Relaxed structures: Fm-3m Rb2PtCl6(110) on P42/mnm SnO2(110)

1 cell of Rb2PtCl6(110) on 3 of SnO2(110), with [1-10] along [1-10]; the film is strained by −2.2% and −3.4% in the plane and +2.4% along its normal. The learned potential PET-MAD placed the film on the substrate, for up to three pairs of terminations. DFT then relaxed up to 6 Å on each side of the interface, with the rest of the substrate held and the rest of the film rigid, and the same atoms of each slab alone.

The interface (36 Cl, 72 O, 6 Pt, 12 Rb and 36 Sn atoms), relaxed in r2SCAN+rVV10:
162
Lattice="0 6.7203 0 -9.6145 0 0 0 0 56" pbc="T T F"
O -6.411 0 6.98
O -3.206 0 6.98
O -0.001 0 6.98
Sn -8.012 6.716 8.145
Sn -4.808 6.716 8.145
Sn -1.603 6.716 8.145
O -8.012 2.111 8.153
O -4.807 2.111 8.153
O -1.602 2.111 8.153
O -8.013 4.6 8.15
O -4.808 4.6 8.15
O -1.603 4.6 8.15
Sn -6.411 3.356 8.415
Sn -3.206 3.356 8.415
Sn -0.001 3.356 8.415
O -9.613 6.716 9.593
O -6.408 6.716 9.593
O -3.203 6.716 9.593
O -6.41 3.359 10.408
O -3.205 3.359 10.408
O -0.001 3.359 10.408
Sn -6.41 6.718 11.639
Sn -3.205 6.718 11.639
Sn 0 6.718 11.639
O -8.012 1.313 11.686
O -4.807 1.313 11.686
O -1.602 1.313 11.686
Sn -8.012 3.358 11.728
Sn -4.808 3.358 11.728
Sn -1.603 3.358 11.728
O -8.012 5.403 11.687
O -4.807 5.403 11.687
O -1.603 5.403 11.687
O -6.41 3.36 12.985
O -3.205 3.36 12.985
O 0 3.36 12.985
O -6.41 0 13.733
O -3.205 0 13.733
O 0 0 13.733
Sn -8.012 0 15.039
Sn -4.807 0 15.039
Sn -1.602 0 15.039
O -8.012 2.054 15.039
O -4.807 2.054 15.039
O -1.602 2.054 15.039
Sn -6.41 3.36 15.039
Sn -3.205 3.36 15.039
Sn 0 3.36 15.039
O -8.012 4.666 15.039
O -4.807 4.666 15.039
O -1.602 4.666 15.039
O -6.41 0 16.345
O -3.205 0 16.345
O 0 0 16.345
O -6.41 3.36 17.093
O -3.205 3.36 17.093
O 0 3.36 17.093
Sn -6.41 0 18.399
Sn -3.205 0 18.399
Sn 0 0 18.399
O -8.012 1.306 18.399
O -4.807 1.306 18.399
O -1.602 1.306 18.399
Sn -8.012 3.36 18.399
Sn -4.807 3.36 18.399
Sn -1.602 3.36 18.399
O -8.012 5.414 18.399
O -4.807 5.414 18.399
O -1.602 5.414 18.399
O -6.41 3.36 19.705
O -3.205 3.36 19.705
O 0 3.36 19.705
O -6.41 0 20.453
O -3.205 0 20.453
O 0 0 20.453
Sn -8.001 0.004 21.746
Sn -4.818 0.004 21.746
Sn -1.602 0.011 21.69
O -8.022 2.048 21.73
O -4.798 2.048 21.73
O -1.602 2.056 21.716
Sn -6.41 3.354 21.771
Sn -3.199 3.359 21.785
Sn -0.006 3.359 21.785
O -8.02 4.678 21.772
O -4.799 4.678 21.772
O -1.602 4.683 21.773
O -3.181 0.053 23.024
O -0.024 0.053 23.024
O -6.41 0.027 23.097
O -6.409 3.283 23.783
O -3.168 3.298 23.837
O -0.037 3.299 23.837
Sn -3.202 0.028 25.005
Sn -0.003 0.028 25.005
O -8.074 5.451 25.079
O -4.746 5.452 25.079
Sn -8.042 3.354 25.182
Sn -4.777 3.354 25.182
Sn -6.41 6.659 25.165
O -8.013 1.247 25.32
O -4.807 1.247 25.32
O -1.603 1.266 25.339
Sn -1.603 3.378 25.315
O -1.603 5.486 25.252
O -6.41 3.582 26.277
O -9.59 3.411 26.474
O -3.229 3.411 26.475
Cl -6.411 5.698 27.738
Cl -6.412 2.09 28.178
Rb -8.916 3.651 29.447
Rb -3.909 3.652 29.446
Cl -8.751 0.309 29.566
Pt -6.413 0.331 29.611
Cl -4.075 0.311 29.57
Cl -6.413 5.179 31.071
Cl -6.415 1.763 31.435
Cl -1.602 1.956 31.4
Cl -1.607 5.215 31.408
Rb -8.778 0.186 33.094
Rb -4.048 0.186 33.091
Cl -8.894 3.575 33.071
Cl -3.931 3.568 33.067
Pt -1.606 3.576 33.071
Cl -1.601 1.948 34.735
Cl -1.613 5.207 34.732
Cl -6.415 1.842 34.962
Cl -6.407 5.306 34.966
Cl -8.74 0.214 36.629
Pt -6.412 0.214 36.629
Cl -4.085 0.206 36.63
Rb -8.841 3.577 36.629
Rb -3.986 3.571 36.631
Cl -6.421 1.846 38.292
Cl -6.408 5.308 38.296
Cl -1.6 1.946 38.526
Cl -1.607 5.202 38.523
Rb -8.793 0.21 40.192
Rb -4.034 0.217 40.19
Cl -8.892 3.566 40.191
Cl -3.933 3.574 40.189
Pt -1.605 3.574 40.19
Cl -1.601 1.948 41.857
Cl -1.613 5.207 41.853
Cl -6.415 1.842 42.084
Cl -6.407 5.306 42.087
Cl -8.741 0.209 43.742
Cl -4.083 0.215 43.743
Rb -8.856 3.574 43.739
Rb -3.97 3.573 43.738
Pt -6.412 0.215 43.754
Cl -6.417 1.838 45.434
Cl -6.413 5.314 45.436
Cl -1.601 1.954 45.617
Cl -1.602 5.189 45.616
Rb -8.915 0.212 47.213
Rb -3.916 0.215 47.197
Cl -8.883 3.569 47.318
Cl -3.947 3.571 47.299
Pt -1.608 3.572 47.314
Cl -1.618 1.934 48.958
Cl -1.618 5.208 48.96

The strained slab of Fm-3m Rb2PtCl6(110) alone (36 Cl, 6 Pt and 12 Rb atoms), relaxed in r2SCAN+rVV10:
54
Lattice="0 6.7203 0 -9.6145 0 0 0 0 34.56" pbc="T T F"
Cl -6.417 1.839 6.751
Cl -6.417 5.282 6.752
Cl -8.747 0.201 8.407
Pt -6.413 0.201 8.387
Cl -4.079 0.201 8.397
Rb -8.719 3.562 8.49
Rb -4.107 3.56 8.482
Cl -6.41 1.822 10.081
Cl -6.409 5.3 10.082
Cl -1.603 1.938 10.271
Cl -1.608 5.187 10.268
Rb -8.771 0.204 11.94
Rb -4.05 0.203 11.938
Cl -8.892 3.568 11.948
Cl -3.932 3.56 11.947
Pt -1.605 3.565 11.94
Cl -1.598 1.938 13.604
Cl -1.611 5.196 13.601
Cl -6.412 1.831 13.831
Cl -6.404 5.295 13.834
Cl -8.737 0.203 15.497
Pt -6.41 0.204 15.498
Cl -4.082 0.196 15.499
Rb -8.839 3.566 15.498
Rb -3.983 3.56 15.5
Cl -6.418 1.836 17.161
Cl -6.406 5.298 17.165
Cl -1.597 1.935 17.395
Cl -1.605 5.191 17.392
Rb -8.79 0.2 19.061
Rb -4.031 0.206 19.058
Cl -8.889 3.556 19.059
Cl -3.93 3.564 19.058
Pt -1.602 3.564 19.059
Cl -1.598 1.938 20.726
Cl -1.611 5.196 20.722
Cl -6.412 1.831 20.952
Cl -6.404 5.295 20.956
Cl -8.738 0.198 22.611
Pt -6.409 0.205 22.623
Cl -4.08 0.204 22.612
Rb -8.853 3.564 22.608
Rb -3.968 3.563 22.607
Cl -6.414 1.827 24.303
Cl -6.41 5.303 24.304
Cl -1.598 1.944 24.486
Cl -1.599 5.178 24.485
Rb -8.912 0.202 26.081
Rb -3.913 0.204 26.065
Cl -8.88 3.559 26.187
Cl -3.944 3.561 26.168
Pt -1.606 3.562 26.183
Cl -1.616 1.923 27.827
Cl -1.615 5.198 27.828
